Relaxed structures from a DFT study of an O vacancy holding one H in amorphous In-Ga-Zn oxide (In:Ga:Zn = 1:4:1)

They can include metastable forms and reference structures, such as a clean host or a free molecule. Learned potentials proposed many of the starting structures, and made any amorphous part.

A periodic cell (Ga48HIn12O101Zn12, charge -1), relaxed in HSE06:
174
Lattice="13.0809 0 0 0 13.0809 0 0 0 13.0809" pbc="T T T"
O 4.404 8.387 0.155
Ga 1.22 10.947 0.312
O 9.171 1.886 0.44
O 12.768 1.857 0.646
O 2.109 12.569 0.563
O 9.3 8.448 0.669
O 1.413 7.134 0.8
O 3.314 3.768 1.064
Ga 4.889 4.714 1.117
O 4.673 11.232 1.218
O 7.922 12.841 1.181
O 9.312 5.075 1.314
Zn 6.576 11.419 1.368
In 6.803 1.745 1.487
O 6.429 3.862 1.486
O 12.484 5.699 1.517
O 11.828 8.384 1.476
Ga 11.301 12.099 1.472
O 12.959 11.457 1.647
Ga 4.967 7.963 1.808
O 1.899 9.933 1.792
O 6.775 8.242 1.852
Ga 9.886 1.975 2.166
Ga 10.934 5.027 2.209
O 4.529 6.203 2.206
Ga 10.225 9.055 2.155
O 3.271 1.282 2.325
Ga 0.287 7.289 2.251
O 10.238 10.846 2.33
Ga 1.906 13.075 2.291
Ga 12.88 2.33 2.372
Ga 3.51 10.525 2.421
O 10.563 0.35 2.506
O 11.216 3.197 2.509
Zn 7.839 4.496 2.598
Ga 2.85 3.022 2.671
Zn 8.879 12.158 2.815
O 8.341 2.516 2.954
O 0.416 0.7 3.133
O 1.093 3.407 3.08
Zn 0.35 10.178 3.076
O 6.115 0.836 3.203
O 4.323 9.051 3.21
O 7.184 10.811 3.294
Ga 7.385 8.967 3.396
O 3.075 12.049 3.415
O 1.704 6.334 3.575
O 9.179 8.584 3.581
Ga 4.433 0.309 3.655
Ga 3.478 5.836 3.712
O 0.086 8.347 3.755
O 10.74 5.739 3.902
O 3.725 4.013 3.965
O 7.782 5.729 4.029
Zn 9.257 6.908 4.456
Zn 7.428 1.69 4.555
Zn 0.766 4.596 4.576
O 8.441 12.745 4.645
O 0.222 11.258 4.733
Ga 13.038 0.005 4.796
O 3.889 1.468 4.986
O 6.413 3.35 4.984
O 6.588 8.592 5.034
Ga 7.015 11.568 5.014
Ga 1.081 7.554 5.125
O 4.351 6.579 5.151
O 5.357 12.27 5.221
O 12.233 3.59 5.304
In 4.467 8.718 5.305
O 11.463 0.713 5.403
Ga 4.692 3.012 5.514
Ga 7.435 4.764 5.507
Ga 10.906 4.79 5.475
O 2.459 8.666 5.69
Ga 9.755 0.317 5.786
O 0.973 0.958 6.009
O 0.982 5.908 5.982
O 8.716 1.766 6.14
O 9.187 4.431 6.193
Ga 0.572 10.387 6.327
O 8.98 7.473 6.357
Ga 4.453 0.292 6.48
O 7.764 10.581 6.457
Ga 7.602 8.713 6.586
O 0.274 8.575 6.74
O 3.816 4.081 6.793
Ga 4.596 5.751 6.767
O 11.502 5.986 6.758
In 12.515 2.225 6.88
O 6.446 5.492 6.881
O 5.4 1.774 7.073
O 1.934 11.359 7.114
Ga 2.187 0.178 7.162
O 4.676 9.671 7.157
Ga 9.183 2.995 7.436
O 12.173 10.716 7.407
O 9.842 12.428 7.355
Ga 0.168 5.586 7.638
Ga 10.179 6.854 7.644
Zn 2.152 8.221 7.66
O 0.623 3.781 7.806
Ga 8.267 11.663 7.925
O 4.062 6.857 8.089
Ga 3.48 10.86 8.08
O 12.431 0.621 8.207
O 10.803 2.762 8.232
O 6.98 8.101 8.213
Ga 11.503 12.147 8.166
In 2.568 3.345 8.311
Zn 12.215 9.031 8.338
O 6.975 12.821 8.273
Ga 6.612 1.497 8.412
O 7.756 2.982 8.551
In 7.398 6.105 8.602
O 2.199 1.374 8.667
O 1.557 6.606 8.652
O 10.446 8.331 8.701
H 4.329 11.947 8.747
O 9.39 5.698 8.87
In 5.037 8.62 8.995
O 2.779 9.454 9.107
O 12.306 6.073 9.242
O 8.634 10.597 9.346
In 11.315 1.34 9.818
Ga 3.148 6.267 9.763
O 3.193 4.408 9.944
O 0.252 8.954 9.915
Ga 9.445 9.07 10.04
O 1.667 12.055 9.966
O 11.155 12.207 9.971
O 6.46 5.263 10.145
O 6.046 1.83 10.178
Ga 0.467 7.145 10.227
Ga 1.682 0.73 10.364
Zn 7.072 3.457 10.397
In 10.847 5.367 10.442
O 5.401 10.04 10.407
Ga 1.467 10.314 10.479
O 4.558 7.268 10.573
O 0.056 1.636 10.796
In 7.237 10.709 10.903
O 9.694 1.32 11.082
O 8.023 8.675 11.114
O 1.992 6.733 11.235
O 10.715 9.565 11.3
Ga 5.958 0.536 11.472
Ga 5.698 6.223 11.507
Ga 11.47 11.247 11.466
O 7.591 12.681 11.51
O 2.714 1.677 11.618
O 11.309 3.651 11.618
O 4.638 12.379 11.642
O 8.406 4.058 11.729
O 9.825 6.482 11.803
O 12.453 6.696 11.783
O 0.079 10.843 11.944
In 3.067 3.678 11.965
Ga 9.704 2.845 12.057
O 2.432 9.95 12.081
Ga 12.954 2.771 12.212
O 1.022 4.204 12.328
In 4.537 10.372 12.312
O 4.681 4.997 12.391
Ga 8.987 0.126 12.615
Zn 2.626 7.996 12.618
In 11.047 7.999 12.634
O 7.032 6.653 12.749
Ga 8.562 5.595 12.771
O 10.563 12.199 12.825
Zn 3.655 0.456 12.915
O 6.811 10.172 12.929
O 5.507 1.437 13.027
Ga 0.514 5.834 12.969
Ga 7.604 8.492 13.045

A periodic cell (Ga48HIn12O101Zn12, charge +1), relaxed in r2SCAN:
174
Lattice="13.0809 0 0 0 13.0809 0 0 0 13.0809" pbc="T T T"
O 5.5 1.406 0.027
Ga 7.618 8.483 0.017
O 4.424 8.416 0.105
Ga 1.271 10.99 0.216
O 9.142 1.912 0.478
O 2.13 12.617 0.534
O 12.772 1.819 0.658
O 9.33 8.515 0.702
O 1.461 7.152 0.767
O 3.366 3.723 1.043
Ga 4.924 4.706 1.095
O 4.666 11.279 1.177
O 7.923 12.839 1.22
O 9.304 5.099 1.322
Zn 6.564 11.428 1.381
O 6.472 3.862 1.452
O 12.478 5.762 1.487
O 11.903 8.475 1.494
Ga 11.358 12.16 1.504
In 6.795 1.734 1.57
O 13.052 11.564 1.615
O 1.904 9.908 1.656
Ga 4.953 7.933 1.765
O 6.775 8.199 1.834
Ga 9.862 2.004 2.206
Ga 10.941 5.063 2.195
O 4.543 6.169 2.208
Ga 0.357 7.31 2.24
Ga 10.278 9.088 2.199
Ga 1.818 13.026 2.287
O 3.215 1.234 2.428
Ga 12.849 2.334 2.387
Ga 3.498 10.509 2.353
O 10.339 10.88 2.396
O 10.578 0.388 2.539
O 11.201 3.231 2.492
Ga 2.814 2.997 2.624
Zn 7.848 4.502 2.598
Zn 8.924 12.145 2.811
O 8.317 2.51 3.031
O 1.071 3.456 3.012
Zn 0.346 10.174 2.977
O 4.306 9.031 3.149
O 0.399 0.739 3.198
O 7.21 10.779 3.244
O 6.009 0.876 3.29
Ga 7.416 8.932 3.357
O 2.995 11.972 3.409
O 1.741 6.319 3.556
O 9.206 8.568 3.595
Ga 3.503 5.756 3.713
O 0.167 8.374 3.743
Ga 4.342 0.242 3.752
O 10.737 5.757 3.894
O 3.693 3.903 3.993
O 7.755 5.673 4.068
Zn 0.761 4.609 4.532
Zn 9.225 6.873 4.452
Zn 7.354 1.652 4.599
O 0.083 11.252 4.645
O 8.434 12.71 4.634
Ga 13.05 0.01 4.847
O 6.613 8.554 4.991
Ga 7.007 11.518 4.953
O 6.325 3.262 5.114
O 4.378 6.515 5.137
Ga 1.132 7.539 5.114
O 12.234 3.574 5.231
In 4.49 8.659 5.232
O 5.342 12.177 5.196
O 3.775 1.234 5.252
Ga 10.895 4.766 5.44
O 11.441 0.713 5.471
Ga 4.573 2.889 5.53
Ga 7.4 4.686 5.536
O 2.494 8.66 5.713
Ga 9.715 0.326 5.774
O 0.999 5.886 5.961
O 0.961 0.887 6.153
O 8.583 1.686 6.22
O 9.189 4.347 6.185
Ga 0.375 10.355 6.217
O 8.984 7.423 6.36
O 7.758 10.549 6.436
Ga 4.449 0.041 6.638
Ga 7.602 8.654 6.553
O 0.236 8.562 6.691
In 12.49 2.239 6.827
O 3.832 4.041 6.814
Ga 4.618 5.721 6.776
O 11.501 5.925 6.755
O 6.468 5.478 6.915
O 4.763 9.745 7.025
O 1.7 11.392 7.027
O 5.301 1.582 7.227
Ga 9.172 2.944 7.448
O 12.001 10.668 7.365
O 9.756 12.517 7.422
Ga 0.18 5.596 7.618
Ga 10.181 6.793 7.645
Ga 3.489 11.025 7.612
Zn 2.135 8.322 7.66
O 0.581 3.769 7.816
Ga 1.285 13.057 7.821
Ga 8.324 11.507 7.902
O 4.115 6.899 8.061
O 12.535 0.471 8.218
O 10.811 2.585 8.197
O 6.994 8.153 8.216
Ga 11.385 12.085 8.203
In 2.541 3.342 8.294
Zn 12.209 8.987 8.319
O 6.954 12.704 8.435
Ga 6.555 1.567 8.498
O 7.771 2.946 8.612
In 7.396 6.149 8.638
O 1.591 6.672 8.601
O 2.258 1.356 8.702
O 10.471 8.263 8.721
H 6.165 12.216 8.732
O 9.393 5.644 8.886
In 5.029 8.75 8.93
O 2.886 9.742 8.923
O 12.345 6.089 9.231
O 8.743 10.569 9.368
Ga 3.197 6.313 9.709
O 1.562 12.21 9.712
O 0.367 9.002 9.805
In 11.353 1.325 9.872
O 3.204 4.445 9.907
O 11.107 12.237 9.998
Ga 9.501 8.998 10.075
O 6.423 5.285 10.162
Ga 0.509 7.179 10.197
O 5.492 10.278 10.242
O 6.063 1.842 10.262
Ga 1.546 10.406 10.322
Ga 1.781 0.827 10.469
Zn 7.071 3.501 10.457
In 10.882 5.407 10.47
O 4.583 7.394 10.535
O 0.106 1.667 10.808
In 7.359 10.691 10.962
O 9.713 1.327 11.128
O 8.057 8.66 11.141
O 2.041 6.768 11.192
O 10.791 9.561 11.295
Ga 5.685 6.316 11.501
Ga 11.487 11.264 11.49
O 7.603 12.692 11.543
Ga 5.96 0.533 11.551
O 11.327 3.658 11.634
O 4.563 12.446 11.592
O 2.782 1.727 11.695
O 8.433 4.089 11.721
O 9.839 6.522 11.829
O 12.485 6.746 11.754
O 0.164 10.991 11.816
In 3.071 3.764 11.946
O 2.488 10.02 11.931
Ga 9.714 2.865 12.095
In 4.586 10.422 12.239
Ga 12.956 2.788 12.253
O 1.021 4.228 12.329
O 4.661 5.093 12.392
Zn 2.642 8.045 12.568
Ga 9.003 0.15 12.657
In 11.08 8.012 12.684
Ga 8.562 5.614 12.776
O 7.034 6.67 12.752
O 6.8 10.164 12.937
O 10.58 12.2 12.86
Zn 3.704 0.49 13.039
Ga 0.522 5.863 12.958

A periodic cell (Ga48HIn12O101Zn12, charge +1), relaxed in HSE06:
174
Lattice="13.0809 0 0 0 13.0809 0 0 0 13.0809" pbc="T T T"
O 5.504 1.375 0.035
Ga 7.611 8.474 0.004
O 4.396 8.423 0.116
Ga 1.254 11.027 0.227
O 9.175 1.896 0.455
O 12.762 1.858 0.629
O 2.12 12.644 0.576
O 9.313 8.502 0.691
O 1.428 7.158 0.78
O 3.349 3.726 1.051
Ga 4.909 4.7 1.104
O 4.669 11.269 1.158
O 7.915 12.846 1.208
O 9.301 5.094 1.335
Zn 6.568 11.418 1.363
O 6.439 3.843 1.484
O 12.473 5.733 1.503
O 11.855 8.421 1.503
Ga 11.318 12.12 1.483
In 6.776 1.724 1.578
O 12.98 11.476 1.559
O 1.916 9.95 1.663
Ga 4.941 7.931 1.764
O 6.759 8.196 1.828
Ga 9.868 1.984 2.186
Ga 10.935 5.037 2.212
O 4.529 6.169 2.209
Ga 0.316 7.298 2.243
Ga 10.245 9.068 2.193
Ga 3.517 10.516 2.35
Ga 1.906 13.065 2.33
Ga 12.86 2.322 2.361
O 10.289 10.857 2.371
O 10.574 0.366 2.516
O 3.262 1.266 2.489
O 11.205 3.206 2.497
Ga 2.82 3.017 2.646
Zn 7.842 4.485 2.602
Zn 8.906 12.146 2.802
O 8.321 2.492 3.001
O 1.069 3.425 3.033
Zn 0.355 10.177 2.97
O 0.412 0.71 3.161
O 4.31 9.036 3.151
O 7.188 10.774 3.248
O 6.038 0.868 3.304
Ga 7.391 8.93 3.354
O 3.056 11.983 3.418
O 1.739 6.3 3.573
O 9.175 8.55 3.583
Ga 3.504 5.765 3.727
O 0.172 8.367 3.733
Ga 4.385 0.251 3.8
O 10.722 5.736 3.907
O 3.695 3.917 4.012
O 7.752 5.648 4.083
Zn 0.748 4.61 4.539
Zn 9.211 6.865 4.455
Zn 7.372 1.666 4.595
O 0.111 11.26 4.636
O 8.456 12.679 4.636
Ga 13.059 0.015 4.826
O 6.6 8.563 4.994
Ga 7.02 11.513 4.958
O 6.328 3.258 5.146
O 4.381 6.521 5.149
Ga 1.129 7.539 5.109
In 4.482 8.659 5.231
O 5.376 12.203 5.232
O 3.8 1.242 5.286
O 12.222 3.586 5.257
O 11.454 0.702 5.457
Ga 10.885 4.773 5.466
Ga 4.574 2.903 5.551
Ga 7.397 4.685 5.56
O 2.497 8.646 5.702
Ga 9.735 0.308 5.756
O 0.969 5.901 5.968
O 0.957 0.896 6.135
O 8.617 1.677 6.188
O 9.183 4.342 6.208
Ga 0.398 10.37 6.209
O 8.973 7.432 6.365
O 7.757 10.544 6.446
Ga 7.588 8.655 6.553
Ga 4.469 0.052 6.671
O 0.25 8.584 6.682
In 12.501 2.24 6.821
O 3.833 4.051 6.831
Ga 4.616 5.731 6.788
O 11.483 5.936 6.775
O 6.463 5.477 6.934
O 4.746 9.73 7.028
O 1.723 11.409 7.01
O 5.303 1.587 7.271
Ga 9.181 2.913 7.436
O 12.028 10.688 7.35
O 9.769 12.502 7.404
Ga 0.17 5.607 7.628
Ga 3.496 11.024 7.624
Ga 10.173 6.823 7.652
Zn 2.14 8.318 7.654
O 0.58 3.781 7.813
Ga 1.3 13.07 7.801
Ga 8.336 11.507 7.9
O 4.09 6.904 8.065
O 12.552 0.476 8.205
O 10.819 2.558 8.178
O 6.969 8.145 8.207
Ga 11.402 12.097 8.183
In 2.53 3.367 8.299
Zn 12.225 9.008 8.305
O 6.964 12.697 8.432
Ga 6.562 1.554 8.525
O 7.801 2.905 8.616
In 7.392 6.162 8.644
O 1.577 6.678 8.611
O 2.253 1.383 8.681
O 10.476 8.3 8.707
H 6.165 12.211 8.683
O 9.385 5.697 8.907
In 5.015 8.74 8.931
O 2.882 9.749 8.924
O 12.339 6.107 9.243
O 8.734 10.581 9.374
Ga 3.18 6.321 9.722
O 1.584 12.23 9.693
O 0.366 9.021 9.808
In 11.358 1.32 9.855
O 3.178 4.454 9.919
O 11.126 12.238 9.977
Ga 9.524 9.03 10.075
O 6.441 5.272 10.155
Ga 0.503 7.201 10.204
O 6.09 1.831 10.285
O 5.487 10.24 10.259
Ga 1.545 10.429 10.326
Ga 1.77 0.849 10.438
Zn 7.098 3.495 10.451
In 10.882 5.426 10.47
O 4.598 7.364 10.525
O 0.1 1.688 10.785
In 7.345 10.676 10.957
O 9.726 1.327 11.106
O 8.088 8.672 11.137
O 2.034 6.802 11.193
O 10.813 9.567 11.303
Ga 5.686 6.281 11.494
Ga 11.501 11.275 11.476
O 7.608 12.67 11.54
Ga 5.975 0.517 11.561
O 11.321 3.671 11.605
O 4.581 12.43 11.582
O 2.775 1.736 11.671
O 8.434 4.076 11.746
O 9.851 6.503 11.848
O 12.482 6.763 11.764
O 0.184 11.045 11.791
O 2.479 10.044 11.938
In 3.06 3.764 11.952
Ga 9.726 2.857 12.076
Ga 12.951 2.813 12.225
In 4.577 10.41 12.238
O 1.02 4.246 12.322
O 4.665 5.065 12.395
Ga 9.004 0.148 12.644
Zn 2.607 8.071 12.592
O 7.04 6.663 12.732
In 11.061 8.013 12.683
Ga 8.568 5.605 12.786
O 10.565 12.19 12.835
O 6.79 10.148 12.923
Zn 3.694 0.472 12.989
Ga 0.503 5.869 12.966

A periodic cell (Ga48HIn12O101Zn12, charge +1), relaxed in r2SCAN:
174
Lattice="13.0809 0 0 0 13.0809 0 0 0 13.0809" pbc="T T T"
O 5.425 1.334 0.084
O 4.447 8.345 0.061
Ga 1.241 11.014 0.282
O 9.184 1.899 0.414
O 12.67 1.839 0.534
O 2.11 12.646 0.627
O 9.333 8.512 0.658
O 1.429 7.132 0.768
O 3.336 3.64 1.027
Ga 4.88 4.649 1.109
O 4.652 11.256 1.175
O 7.887 12.865 1.221
O 9.268 5.088 1.303
Zn 6.553 11.426 1.364
O 6.401 3.776 1.499
O 12.46 5.73 1.489
O 11.879 8.427 1.472
O 12.92 11.405 1.538
Ga 11.287 12.119 1.459
In 6.673 1.651 1.663
Ga 4.99 7.89 1.722
O 1.902 9.952 1.734
O 6.798 8.212 1.799
Ga 9.835 1.981 2.158
Ga 10.904 5.051 2.18
O 4.526 6.149 2.177
Ga 0.319 7.314 2.241
Ga 10.266 9.064 2.171
Ga 12.829 2.344 2.254
Ga 3.519 10.505 2.387
O 10.257 10.861 2.359
Ga 1.957 13.07 2.391
O 10.562 0.367 2.506
O 11.168 3.214 2.453
Zn 7.822 4.457 2.561
O 3.27 1.264 2.672
Ga 2.798 3.021 2.677
Zn 8.889 12.157 2.805
O 0.355 0.696 3.023
O 8.28 2.461 2.996
O 1.018 3.442 2.956
Zn 0.326 10.196 3.007
O 4.338 8.999 3.092
Ga 7.415 8.965 3.326
O 7.168 10.806 3.26
O 6.02 0.736 3.437
O 1.707 6.356 3.527
O 3.066 11.948 3.499
O 9.194 8.568 3.566
Ga 3.466 5.746 3.682
O 0.132 8.398 3.745
O 10.654 5.809 3.842
Ga 4.342 0.22 3.999
O 3.602 3.953 4.011
O 7.686 5.621 4.037
Zn 9.103 6.879 4.423
Zn 0.758 4.657 4.468
Zn 7.384 1.653 4.617
O 8.449 12.719 4.638
Ga 12.939 0.09 4.686
O 0.138 11.337 4.656
O 6.645 8.517 4.95
Ga 7.059 11.522 4.99
O 4.372 6.482 5.106
Ga 1.146 7.596 5.096
In 4.524 8.576 5.132
O 6.304 3.205 5.203
O 12.186 3.703 5.157
O 11.387 0.79 5.382
Ga 10.845 4.879 5.409
Ga 7.353 4.679 5.534
O 5.387 12.043 5.481
O 3.847 1.1 5.551
O 2.556 8.685 5.657
Ga 9.7 0.342 5.79
O 0.892 1.152 5.846
Ga 4.704 2.704 5.944
O 0.991 5.939 5.934
O 8.613 1.741 6.195
O 9.16 4.405 6.176
O 8.931 7.426 6.341
Ga 0.463 10.477 6.253
O 7.819 10.541 6.444
Ga 7.564 8.677 6.567
In 12.38 2.363 6.713
O 11.485 6.022 6.72
O 0.342 8.669 6.701
H 5.201 10.506 6.713
Ga 4.586 5.726 6.758
O 3.806 4.051 6.869
O 6.432 5.48 6.915
O 5.024 9.579 6.941
Ga 4.715 13.01 7.014
O 1.704 11.619 7.102
O 12.041 10.702 7.339
Ga 1.256 0.29 7.412
Ga 9.149 3.002 7.436
O 9.778 12.539 7.416
O 5.26 1.671 7.496
Ga 0.161 5.657 7.58
Ga 10.151 6.864 7.621
Zn 2.219 8.348 7.612
O 0.525 3.812 7.779
Ga 8.238 11.634 7.911
O 4.081 6.961 8.006
O 12.566 0.543 8.068
Ga 11.422 12.131 8.145
O 10.804 2.645 8.156
O 6.845 12.755 8.19
In 2.463 3.401 8.312
O 7.013 8.146 8.253
Zn 12.237 9.019 8.289
Ga 3.203 11.482 8.365
O 2.226 1.356 8.586
Ga 6.699 1.461 8.606
O 7.799 2.957 8.641
In 7.387 6.138 8.634
O 1.585 6.701 8.584
O 10.473 8.336 8.681
O 9.395 5.678 8.848
In 5.036 8.738 8.948
O 2.913 9.709 8.939
O 12.329 6.13 9.198
O 8.734 10.672 9.365
Ga 3.174 6.329 9.694
In 11.366 1.385 9.803
O 0.338 9.008 9.84
O 1.991 12.075 9.822
O 3.174 4.46 9.913
O 11.249 12.299 9.946
Ga 9.503 9.095 10.03
O 6.419 5.282 10.165
Ga 0.499 7.174 10.19
O 6.135 1.837 10.342
O 5.422 10.204 10.305
Ga 1.829 0.784 10.365
In 10.861 5.411 10.418
Zn 7.073 3.513 10.469
O 4.576 7.348 10.507
Ga 1.494 10.338 10.475
O 0.163 1.622 10.708
In 7.295 10.724 10.904
O 9.708 1.311 11.044
O 8.078 8.714 11.108
O 2.033 6.781 11.178
O 10.824 9.601 11.256
O 11.345 3.596 11.453
Ga 5.667 6.297 11.511
Ga 11.5 11.309 11.453
O 7.586 12.694 11.542
Ga 5.944 0.518 11.587
O 2.808 1.702 11.597
O 4.568 12.401 11.588
O 8.478 4.105 11.689
O 12.479 6.727 11.742
O 9.848 6.523 11.8
O 0.202 11.104 11.789
In 3.07 3.737 11.939
Ga 9.732 2.843 12.022
O 2.45 9.97 12.05
Ga 12.973 2.774 12.136
O 1.016 4.221 12.29
In 4.574 10.374 12.274
O 4.662 5.055 12.401
Ga 8.985 0.166 12.624
Zn 2.637 7.992 12.601
In 11.075 8.028 12.635
Ga 8.571 5.626 12.749
O 7.042 6.683 12.719
O 10.544 12.198 12.808
O 6.793 10.18 12.913
Zn 3.656 0.429 12.968
Ga 0.487 5.838 12.966
Ga 7.629 8.507 13.044

A periodic cell (Ga48HIn12O101Zn12, charge +1), relaxed in HSE06:
174
Lattice="13.0809 0 0 0 13.0809 0 0 0 13.0809" pbc="T T T"
O 5.433 1.306 0.097
O 4.422 8.362 0.063
Ga 1.242 11.042 0.288
O 9.215 1.884 0.395
O 12.668 1.869 0.517
O 9.326 8.51 0.647
O 2.114 12.668 0.64
O 1.402 7.136 0.772
O 3.318 3.642 1.016
Ga 4.858 4.65 1.112
O 4.66 11.244 1.163
O 7.883 12.872 1.219
O 9.256 5.09 1.318
Zn 6.561 11.415 1.35
O 6.359 3.762 1.533
O 12.438 5.728 1.498
O 11.854 8.409 1.468
O 12.903 11.393 1.522
Ga 11.274 12.104 1.452
In 6.648 1.645 1.679
Ga 4.98 7.904 1.712
O 1.909 9.991 1.74
O 6.786 8.208 1.789
Ga 9.829 1.967 2.143
Ga 12.822 2.342 2.239
Ga 10.891 5.038 2.196
O 4.505 6.164 2.16
Ga 0.297 7.315 2.244
Ga 10.25 9.055 2.163
O 10.244 10.849 2.346
Ga 1.984 0.015 2.399
O 11.157 3.201 2.45
Ga 3.531 10.521 2.385
O 10.559 0.357 2.493
Zn 7.805 4.449 2.561
O 3.267 1.299 2.716
Ga 2.777 3.048 2.674
Zn 8.884 12.151 2.799
O 0.995 3.446 2.947
O 0.365 0.7 3.012
O 8.272 2.445 2.971
Zn 0.334 10.21 3.007
O 4.341 9.01 3.091
Ga 7.403 8.957 3.317
O 7.167 10.796 3.259
O 6.019 0.739 3.448
O 1.687 6.377 3.527
O 9.176 8.548 3.547
O 3.095 11.972 3.491
Ga 3.449 5.78 3.67
O 0.121 8.409 3.737
O 10.642 5.786 3.859
Ga 4.345 0.246 4.022
O 3.553 4.002 3.992
O 7.687 5.593 4.057
Zn 9.095 6.87 4.426
Zn 0.755 4.658 4.471
Zn 7.396 1.654 4.609
O 8.459 12.695 4.638
Ga 12.953 0.102 4.676
O 0.161 11.355 4.655
O 6.637 8.517 4.942
Ga 7.066 11.507 4.988
O 4.363 6.487 5.105
Ga 1.133 7.609 5.087
In 4.518 8.572 5.123
O 12.177 3.705 5.18
O 6.314 3.186 5.253
O 11.402 0.773 5.386
Ga 10.84 4.878 5.434
O 5.409 12.036 5.501
O 3.884 1.094 5.594
Ga 7.356 4.669 5.558
O 2.558 8.673 5.643
Ga 9.715 0.32 5.775
O 0.893 1.162 5.843
O 0.961 5.959 5.929
Ga 4.749 2.672 6.042
O 8.646 1.728 6.166
O 9.159 4.394 6.203
Ga 0.472 10.497 6.25
O 8.922 7.428 6.346
O 7.825 10.527 6.441
Ga 7.549 8.67 6.561
In 12.388 2.361 6.713
O 11.47 6.025 6.74
O 0.354 8.694 6.69
H 5.186 10.492 6.704
Ga 4.58 5.725 6.752
O 3.823 4.038 6.894
O 6.425 5.475 6.926
O 5.024 9.564 6.928
Ga 4.747 12.98 7.038
O 1.712 11.634 7.101
O 12.054 10.719 7.33
Ga 1.27 0.302 7.402
Ga 9.159 2.966 7.427
O 9.786 12.52 7.401
O 5.27 1.638 7.56
Ga 0.154 5.668 7.582
Ga 10.142 6.883 7.628
Zn 2.222 8.345 7.601
O 0.527 3.824 7.769
Ga 8.251 11.616 7.902
O 4.065 6.955 8
O 12.58 0.545 8.063
O 10.813 2.616 8.145
Ga 11.432 12.143 8.132
O 6.988 8.136 8.24
O 6.862 12.735 8.187
In 2.449 3.42 8.315
Zn 12.249 9.037 8.277
Ga 3.199 11.479 8.373
O 2.22 1.378 8.579
Ga 6.721 1.424 8.646
O 7.829 2.905 8.645
In 7.379 6.148 8.633
O 1.573 6.706 8.581
O 10.481 8.359 8.672
O 9.384 5.724 8.873
In 5.025 8.733 8.943
O 2.92 9.71 8.934
O 12.33 6.137 9.21
O 8.729 10.673 9.369
Ga 3.166 6.337 9.692
In 11.374 1.377 9.795
O 0.345 9.024 9.836
O 1.994 12.086 9.822
O 3.145 4.469 9.917
O 11.264 12.299 9.934
Ga 9.525 9.115 10.029
O 6.44 5.263 10.155
Ga 0.499 7.191 10.19
Ga 1.822 0.8 10.348
O 5.429 10.173 10.315
O 6.176 1.814 10.372
In 10.864 5.43 10.418
Zn 7.103 3.501 10.46
O 4.601 7.318 10.485
Ga 1.488 10.355 10.484
O 0.158 1.639 10.697
In 7.293 10.704 10.901
O 9.727 1.31 11.031
O 8.107 8.719 11.104
O 2.038 6.818 11.162
O 10.839 9.607 11.261
O 11.341 3.615 11.44
Ga 11.508 11.318 11.448
Ga 5.675 6.264 11.496
O 7.599 12.666 11.549
Ga 5.966 0.497 11.609
O 2.801 1.718 11.579
O 4.586 12.39 11.583
O 8.479 4.09 11.714
O 12.482 6.751 11.746
O 9.868 6.502 11.825
O 0.207 11.128 11.788
In 3.054 3.747 11.938
Ga 9.745 2.836 12.009
Ga 12.966 2.796 12.119
O 2.444 9.992 12.053
O 1.007 4.241 12.287
In 4.571 10.37 12.271
O 4.665 5.035 12.397
Ga 8.991 0.16 12.623
Zn 2.611 8.009 12.613
In 11.066 8.033 12.634
O 7.052 6.676 12.695
Ga 8.578 5.617 12.756
O 10.545 12.194 12.8
Zn 3.649 0.431 12.928
O 6.791 10.163 12.901
Ga 0.457 5.845 12.979
Ga 7.629 8.498 13.031
